Relaxed structures: R3m InSe(0001) on P-4m2 AlInP2(100) [zincblende (110)]

10 cells of InSe(0001) on 6 of AlInP2(100), with [10-10] along [011]; the film is strained by −0.2% and −2.4% in the plane and +1.0% along its normal. The learned potential PET-MAD placed the film on the substrate, for up to three pairs of terminations. DFT then relaxed up to 6 Å on each side of the interface, with the rest of the substrate held and the rest of the film rigid, and the same atoms of each slab alone.

The strained slab of R3m InSe(0001) alone (60 In and 60 Se atoms), relaxed in r2SCAN+rVV10:
120
Lattice="3.9996 5.688 0 -15.9985 11.3759 0 0 0 35.84" pbc="T T F"
Se -0.495 4.369 6.707
Se 3.104 6.076 6.707
Se -3.694 6.645 6.708
Se -0.098 8.353 6.707
Se -6.895 8.921 6.708
Se -3.297 10.626 6.707
Se -10.095 11.195 6.709
Se -6.495 12.902 6.709
Se -13.294 13.472 6.708
Se -9.695 15.179 6.709
In -1.815 2.486 8.008
In 1.785 4.194 8.008
In -5.015 4.763 8.007
In -1.414 6.468 8.008
In -8.215 7.039 8.008
In -4.613 8.743 8.008
In -11.414 9.312 8.009
In -7.815 11.019 8.008
In -14.613 11.589 8.008
In -11.014 13.295 8.008
In -1.822 2.492 10.796
In 1.779 4.199 10.797
In -5.021 4.768 10.796
In -1.421 6.475 10.796
In -8.22 7.043 10.798
In -4.62 8.75 10.797
In -11.419 9.318 10.796
In -7.819 11.025 10.796
In -14.62 11.593 10.796
In -11.021 13.299 10.796
Se -0.503 4.376 12.091
Se 3.096 6.083 12.091
Se -3.703 6.652 12.091
Se -0.104 8.358 12.091
Se -6.903 8.927 12.091
Se -3.303 10.633 12.091
Se -10.103 11.202 12.091
Se -6.503 12.908 12.091
Se -13.302 13.477 12.091
Se -9.703 15.183 12.091
Se 0.425 2.287 15.229
Se -2.774 4.562 15.229
Se 0.825 6.269 15.229
Se -5.974 6.837 15.229
Se -2.374 8.544 15.229
Se -9.174 9.113 15.229
Se -5.574 10.819 15.229
Se -12.373 11.388 15.229
Se -8.774 13.094 15.229
Se -11.973 15.369 15.229
In -0.494 4.384 16.527
In 3.106 6.09 16.527
In -3.694 6.659 16.527
In -0.094 8.366 16.527
In -6.894 8.934 16.527
In -3.294 10.641 16.527
In -10.093 11.21 16.527
In -6.494 12.916 16.527
In -13.293 13.485 16.527
In -9.693 15.191 16.527
In -0.491 4.388 19.312
In 3.109 6.095 19.312
In -3.691 6.663 19.312
In -0.091 8.37 19.312
In -6.89 8.939 19.312
In -3.291 10.645 19.312
In -10.09 11.214 19.312
In -6.49 12.92 19.312
In -13.29 13.489 19.312
In -9.69 15.195 19.312
Se 0.43 2.291 20.61
Se -2.77 4.566 20.61
Se 0.83 6.272 20.61
Se -5.97 6.841 20.61
Se -2.37 8.547 20.61
Se -9.169 9.116 20.61
Se -5.57 10.823 20.61
Se -12.369 11.391 20.61
Se -8.769 13.098 20.61
Se -11.969 15.373 20.61
Se -1.841 2.477 23.748
Se 1.758 4.183 23.748
Se -5.041 4.752 23.748
Se -1.441 6.458 23.748
Se -8.241 7.027 23.748
Se -4.641 8.733 23.748
Se -11.44 9.302 23.748
Se -7.841 11.008 23.748
Se -14.64 11.577 23.748
Se -11.04 13.284 23.748
In 0.439 2.298 25.047
In -2.76 4.574 25.047
In 0.839 6.28 25.047
In -5.96 6.849 25.047
In -2.361 8.555 25.047
In -9.16 9.124 25.047
In -5.56 10.83 25.047
In -12.36 11.399 25.047
In -8.76 13.105 25.047
In -11.96 15.381 25.047
In 0.439 2.301 27.832
In -2.76 4.576 27.832
In 0.839 6.283 27.832
In -5.96 6.851 27.832
In -2.36 8.558 27.832
In -9.16 9.127 27.832
In -5.56 10.833 27.832
In -12.359 11.402 27.832
In -8.76 13.108 27.832
In -11.959 15.383 27.832
Se -1.841 2.477 29.133
Se 1.758 4.183 29.133
Se -5.041 4.752 29.133
Se -1.441 6.458 29.133
Se -8.241 7.027 29.133
Se -4.641 8.733 29.133
Se -11.44 9.302 29.133
Se -7.841 11.008 29.133
Se -14.64 11.577 29.133
Se -11.04 13.284 29.133

The interface (30 Al, 90 In, 60 P and 60 Se atoms), relaxed in r2SCAN+rVV10:
240
Lattice="3.9996 5.688 0 -15.9985 11.3759 0 0 0 57.6" pbc="T T F"
P -2.005 3.938 6.775
P 1.995 3.938 6.775
P -10.004 9.625 6.775
P -6.004 9.625 6.775
P -2.005 9.625 6.775
P -10.004 15.313 6.775
In -4.005 5.266 7.357
In -0.006 5.266 7.357
In -12.005 10.954 7.357
In -8.005 10.954 7.357
In -4.005 10.954 7.357
In -12.005 16.642 7.357
P 0 1.528 8.913
Al -1.999 2.82 8.863
P -8 7.216 8.913
P -4 7.216 8.913
P 0 7.216 8.913
Al -9.998 8.508 8.863
Al -5.999 8.508 8.863
Al -1.999 8.508 8.863
P -11.999 12.904 8.913
P -8 12.904 8.913
Al -13.998 14.196 8.863
Al -9.998 14.196 8.863
P -1.998 4.105 10.906
P 2.001 4.105 10.906
P -9.998 9.793 10.906
P -5.998 9.793 10.906
P -1.999 9.793 10.906
P -9.998 15.481 10.906
In -3.997 5.67 10.953
In 0.002 5.67 10.953
In -11.996 11.358 10.953
In -7.997 11.358 10.953
In -3.997 11.358 10.953
In -11.996 17.046 10.953
P 0 1.55 12.921
Al -2 2.844 12.921
Al 2 2.844 12.921
P -7.999 7.238 12.921
P -4 7.238 12.921
P 0 7.238 12.921
Al -9.999 8.532 12.921
Al -5.999 8.532 12.921
Al -2 8.532 12.921
P -11.999 12.925 12.921
P -7.999 12.925 12.921
Al -9.999 14.22 12.921
In 0 0 14.921
P -2 4.138 14.921
P 2 4.138 14.921
In -7.999 5.688 14.921
In -4 5.688 14.921
In 0 5.688 14.921
P -9.999 9.826 14.921
P -5.999 9.826 14.921
P -2 9.826 14.921
In -11.999 11.376 14.921
In -7.999 11.376 14.921
P -9.999 15.514 14.921
P 0 1.55 16.921
Al -2 2.844 16.921
Al 2 2.844 16.921
P -7.999 7.238 16.921
P -4 7.238 16.921
P 0 7.238 16.921
Al -9.999 8.532 16.921
Al -5.999 8.532 16.921
Al -2 8.532 16.921
P -11.999 12.925 16.921
P -7.999 12.925 16.921
Al -9.999 14.22 16.921
In 0 0 18.92
P -2 4.138 18.92
P 2 4.138 18.92
In -7.999 5.688 18.92
In -4 5.688 18.92
In 0 5.688 18.92
P -9.999 9.826 18.92
P -5.999 9.826 18.92
P -2 9.826 18.92
In -11.999 11.376 18.92
In -7.999 11.376 18.92
P -9.999 15.514 18.92
Al -2.001 2.833 20.894
P -0.003 7.219 20.939
Al -10.002 8.524 20.9
Al -6.002 8.518 20.896
Al -2.006 8.522 20.896
Al -13.998 14.206 20.895
Al -9.996 14.21 20.898
P -0.002 1.522 20.954
P -8.005 7.213 20.951
P -4.003 7.207 20.96
P -11.997 12.901 20.953
P -8 12.898 20.957
P -2.006 4.163 22.879
P 1.998 4.158 22.88
P -10.001 9.85 22.891
P -6.012 9.84 22.885
P -2.016 9.856 22.88
P -9.991 15.542 22.882
In 0.002 0.019 23.04
In -8.02 5.715 23.037
In -0.003 5.71 23.007
In -11.993 11.41 23.044
In -8 11.404 23.049
In -4.01 5.711 23.055
Al -1.993 2.47 24.496
Al -10.01 8.17 24.526
Al -6.019 8.159 24.519
Al -2.019 8.17 24.503
Al -14 13.851 24.51
Al -9.991 13.864 24.517
P -0.008 7.133 25.126
P 0.002 1.429 25.178
P -8.019 7.117 25.179
P -4.014 7.137 25.185
P -11.99 12.834 25.175
P -8.003 12.814 25.188
Se -0.316 2.889 28.429
Se -3.482 5.139 28.399
Se -6.668 7.442 28.429
Se -3.066 9.146 28.383
Se -9.896 9.691 28.355
Se -6.289 11.399 28.375
Se -13.145 11.95 28.424
Se -9.528 13.689 28.407
Se -12.718 15.938 28.379
Se 0.095 6.854 28.496
In -1.234 4.964 29.749
In 2.399 6.66 29.716
In -4.377 7.254 29.691
In -0.807 8.981 29.733
In -7.618 9.539 29.696
In -4.013 11.233 29.686
In -10.842 11.778 29.675
In -7.22 13.498 29.668
In -14.025 14.071 29.711
In -10.459 15.767 29.725
In -1.225 4.969 32.506
In 2.384 6.675 32.492
In -4.414 7.245 32.481
In -0.824 8.957 32.499
In -7.625 9.523 32.485
In -4.02 11.225 32.48
In -10.821 11.793 32.475
In -7.221 13.503 32.473
In -14.022 14.074 32.49
In -10.427 15.777 32.496
Se -0.304 2.872 33.783
Se -3.503 5.147 33.783
Se 0.096 6.854 33.783
Se -6.703 7.422 33.783
Se -3.103 9.129 33.783
Se -9.903 9.697 33.783
Se -6.303 11.404 33.783
Se -13.102 11.973 33.783
Se -9.503 13.679 33.783
Se -12.702 15.954 33.783
Se -2.574 3.058 36.922
Se 1.025 4.764 36.922
Se -5.774 5.333 36.922
Se -2.174 7.039 36.922
Se -8.974 7.608 36.922
Se -5.374 9.315 36.922
Se -12.174 9.883 36.922
Se -8.574 11.59 36.922
Se -15.373 12.159 36.922
Se -11.774 13.865 36.922
In -0.294 2.88 38.22
In -3.494 5.155 38.22
In 0.106 6.861 38.22
In -6.694 7.43 38.22
In -3.094 9.136 38.22
In -9.893 9.705 38.22
In -6.293 11.412 38.22
In -13.093 11.98 38.22
In -9.493 13.687 38.22
In -12.693 15.962 38.22
In -0.291 2.884 41.005
In -3.49 5.159 41.005
In 0.109 6.866 41.005
In -6.69 7.434 41.005
In -3.091 9.141 41.005
In -9.89 9.71 41.005
In -6.29 11.416 41.005
In -13.09 11.985 41.005
In -9.49 13.691 41.005
In -12.69 15.966 41.005
Se -2.57 3.062 42.302
Se 1.03 4.768 42.302
Se -5.77 5.337 42.302
Se -2.17 7.043 42.302
Se -8.969 7.612 42.302
Se -5.37 9.318 42.302
Se -12.169 9.887 42.302
Se -8.569 11.594 42.302
Se -15.369 12.162 42.302
Se -11.769 13.869 42.302
Se -1.241 4.954 45.441
Se 2.358 6.66 45.441
Se -4.441 7.229 45.441
Se -0.841 8.935 45.441
Se -7.641 9.504 45.441
Se -4.041 11.211 45.441
Se -10.84 11.779 45.441
Se -7.241 13.486 45.441
Se -14.04 14.055 45.441
Se -10.44 15.761 45.441
In -2.561 3.069 46.739
In 1.039 4.776 46.739
In -5.76 5.344 46.739
In -2.161 7.051 46.739
In -8.96 7.62 46.739
In -5.36 9.326 46.739
In -12.16 9.895 46.739
In -8.56 11.601 46.739
In -15.359 12.17 46.739
In -11.76 13.876 46.739
In -2.56 3.072 49.525
In 1.04 4.778 49.525
In -5.76 5.347 49.525
In -2.16 7.053 49.525
In -8.96 7.622 49.525
In -5.36 9.329 49.525
In -12.159 9.897 49.525
In -8.56 11.604 49.525
In -15.359 12.173 49.525
In -11.759 13.879 49.525
Se -1.241 4.954 50.826
Se 2.358 6.66 50.826
Se -4.441 7.229 50.826
Se -0.841 8.935 50.826
Se -7.641 9.504 50.826
Se -4.041 11.211 50.826
Se -10.84 11.779 50.826
Se -7.241 13.486 50.826
Se -14.04 14.055 50.826
Se -10.44 15.761 50.826
